Relaxed point defects in Fe3Co4Ge (P4/mmm)

Each is one defect in a periodic cell, named by the atoms that it adds and removes. Nearby atoms may have rearranged, and its site needn't be the most stable one. Unless it was free, the lattice is the bulk crystal's, which may come from another functional.

One Fe vacancy (Co32Fe23Ge8, net moment 119.7 μB), relaxed in r2SCAN:
63
Lattice="0 8.0573 -5.6914 8.0573 0 -5.6914 0 -8.0573 -5.6914" pbc="T T T"
Ge 6.09 -1.967 -14.228
Fe 4.052 0 -14.228
Ge 6.09 1.967 -14.228
Co 6.039 -4.023 -12.786
Co 4.034 -2.019 -12.786
Co 2.016 0 -12.789
Co 6.024 0 -12.75
Co 4.034 2.019 -12.786
Co 6.039 4.023 -12.786
Fe 6.048 -6.048 -11.38
Fe 2.009 -2.009 -11.38
Fe 6.048 -2.009 -11.386
Fe 0 0 -11.355
Fe 4.029 0 -11.383
Fe 2.009 2.009 -11.38
Fe 6.048 2.009 -11.386
Fe 6.048 6.048 -11.38
Co 6.039 -4.034 -9.98
Co 4.023 -2.019 -9.98
Co 2.034 0 -10.015
Co 6.041 0 -9.976
Co 4.023 2.019 -9.98
Co 6.039 4.034 -9.98
Ge 2.017 -6.04 -8.537
Fe 0 -4.005 -8.537
Fe 4.029 -4.029 -8.537
Ge 1.967 -1.967 -8.537
Ge 6.04 -2.017 -8.537
Fe 4.005 0 -8.537
Ge 1.967 1.967 -8.537
Ge 6.04 2.017 -8.537
Fe 0 4.005 -8.537
Fe 4.029 4.029 -8.537
Ge 2.017 6.04 -8.537
Co 0 -6.041 -7.098
Co 2.019 -4.023 -7.094
Co 0 -2.034 -7.059
Co 4.023 -2.019 -7.094
Co 2.034 0 -7.059
Co 6.041 0 -7.098
Co 0 2.034 -7.059
Co 4.023 2.019 -7.094
Co 2.019 4.023 -7.094
Co 0 6.041 -7.098
Fe 0 -4.029 -5.691
Fe 4.029 -4.029 -5.691
Fe 2.009 -2.009 -5.694
Fe 0 0 -5.719
Fe 4.029 0 -5.691
Fe 2.009 2.009 -5.694
Fe 0 4.029 -5.691
Fe 4.029 4.029 -5.691
Co 0 -6.024 -4.324
Co 2.019 -4.034 -4.289
Co 0 -2.016 -4.285
Co 4.034 -2.019 -4.289
Co 2.016 0 -4.285
Co 6.024 0 -4.324
Co 0 2.016 -4.285
Co 4.034 2.019 -4.289
Co 2.019 4.034 -4.289
Co 0 6.024 -4.324
Fe 0 0 -2.846

One Co vacancy (Co31Fe24Ge8, net moment 124 μB), relaxed in r2SCAN:
63
Lattice="0 8.0573 -5.6914 8.0573 0 -5.6914 0 -8.0573 -5.6914" pbc="T T T"
Ge 6.125 2.014 -14.285
Ge 6.045 -2.014 -14.224
Co 6.048 -4.033 -12.772
Co 4.029 -2.014 -12.78
Co 2.009 0.005 -12.772
Co 6.046 0.01 -12.788
Co 4.035 2.014 -12.782
Co 6.046 4.019 -12.788
Fe 6.047 -2.011 -11.386
Fe 4.031 0.003 -11.385
Fe 6.036 2.014 -11.378
Fe 4.031 4.025 -11.385
Fe 6.047 6.04 -11.386
Fe 6.092 -6.043 -11.341
Fe 1.965 2.014 -11.341
Co 6.033 -4.014 -9.983
Co 4.029 -2.014 -9.983
Co 2.024 -0.015 -9.983
Co 6.043 0 -9.982
Co 4.014 2.014 -9.977
Co 6.043 4.029 -9.982
Fe 0 0.061 -8.573
Ge 1.933 2.014 -8.593
Fe 0 3.967 -8.573
Fe 4.024 -8.054 -8.53
Ge 2.02 -6.043 -8.534
Fe 0 -4.02 -8.532
Fe 4.024 -4.032 -8.53
Ge 2.013 -2.014 -8.533
Ge 6.045 -2.014 -8.533
Fe 4.034 0.003 -8.53
Ge 6.037 2.014 -8.534
Fe 4.034 4.025 -8.53
Ge 2.013 6.043 -8.533
Co 0 -6.043 -7.098
Co 2.009 -4.033 -7.081
Co 0 -2.008 -7.089
Co 4.029 -2.014 -7.088
Co 2.011 0.01 -7.096
Co 6.048 0.005 -7.081
Co 0 2.014 -7.059
Co 4.022 2.014 -7.09
Co 2.011 4.019 -7.096
Co 0 6.037 -7.089
Fe 0 -8.008 -5.656
Fe 0 -4.078 -5.656
Fe 2.01 -2.011 -5.695
Fe 0 -0.004 -5.689
Fe 4.026 0.003 -5.693
Fe 2.022 2.014 -5.687
Fe 0 4.032 -5.689
Fe 4.026 4.025 -5.693
Fe 2.01 6.04 -5.695
Co 2.024 -4.014 -4.292
Co 0 -2.023 -4.29
Co 4.029 -2.014 -4.292
Co 2.014 0 -4.291
Co 6.033 -0.015 -4.292
Co 0 2.014 -4.286
Co 4.043 2.014 -4.286
Co 2.014 4.029 -4.291
Co 0 6.051 -4.29
Fe 0 -0.008 -2.841

One Ge vacancy (Co32Fe24Ge7, net moment 125.5 μB), relaxed in r2SCAN:
63
Lattice="0 8.0573 -5.6914 8.0573 0 -5.6914 0 -8.0573 -5.6914" pbc="T T T"
Ge 6.046 -2.012 -14.227
Co 6.046 -4.032 -12.775
Co 4.026 -2.016 -12.784
Co 8.056 -2.008 -12.784
Co 2.008 0.009 -12.767
Co 6.045 0.012 -12.792
Co 4.029 2.014 -12.778
Co 6.045 4.017 -12.792
Co 8.056 6.037 -12.784
Fe 6.046 -2.011 -11.387
Fe 4.028 0.006 -11.382
Fe 8.056 -0.003 -11.388
Fe 6.034 2.014 -11.378
Fe 4.028 4.023 -11.382
Fe 8.056 4.032 -11.388
Fe 6.094 -6.043 -11.34
Fe 0.001 0.049 -11.342
Fe 1.953 2.014 -11.278
Co 6.031 -4.015 -9.983
Co 4.027 -2.016 -9.983
Co 2.032 -0.024 -9.98
Co 6.041 0.001 -9.981
Co 4.005 2.014 -9.97
Co 6.041 4.027 -9.981
Ge 6.115 -6.043 -8.592
Fe 0.029 0.11 -8.583
Co 1.899 2.014 -8.627
Fe 0.029 3.919 -8.583
Fe 4.022 -8.053 -8.531
Ge 2.018 -6.043 -8.53
Fe -0.001 -4.02 -8.532
Fe 4.022 -4.033 -8.531
Ge 2.009 -2.023 -8.532
Ge 6.046 -2.017 -8.535
Fe 4.012 0.023 -8.532
Ge 6.04 2.014 -8.53
Fe 4.012 4.005 -8.532
Co 0.001 -6.043 -7.092
Co 2.008 -4.038 -7.076
Co 4.026 -2.013 -7.093
Co 2.008 0.023 -7.11
Co 6.046 0.004 -7.084
Co 0.002 2.014 -7.054
Co 4.014 2.014 -7.095
Co 2.008 4.006 -7.11
Fe 0.001 -4.077 -5.651
Fe 2.009 -2.008 -5.699
Fe 6.046 -2.018 -5.696
Fe 4.024 0.005 -5.7
Fe 2.019 2.014 -5.72
Fe 4.024 4.023 -5.7
Fe 2.009 6.036 -5.699
Co 2.032 -4.005 -4.289
Co 0 -2.023 -4.289
Co 4.027 -2.013 -4.291
Co 2.013 0.006 -4.297
Co 6.031 -0.014 -4.292
Co 0.002 2.014 -4.288
Co 4.035 2.014 -4.291
Co 2.013 4.023 -4.297
Co 0 6.052 -4.289
Ge 2.009 -2.006 -2.84
Fe -0.001 -0.009 -2.841
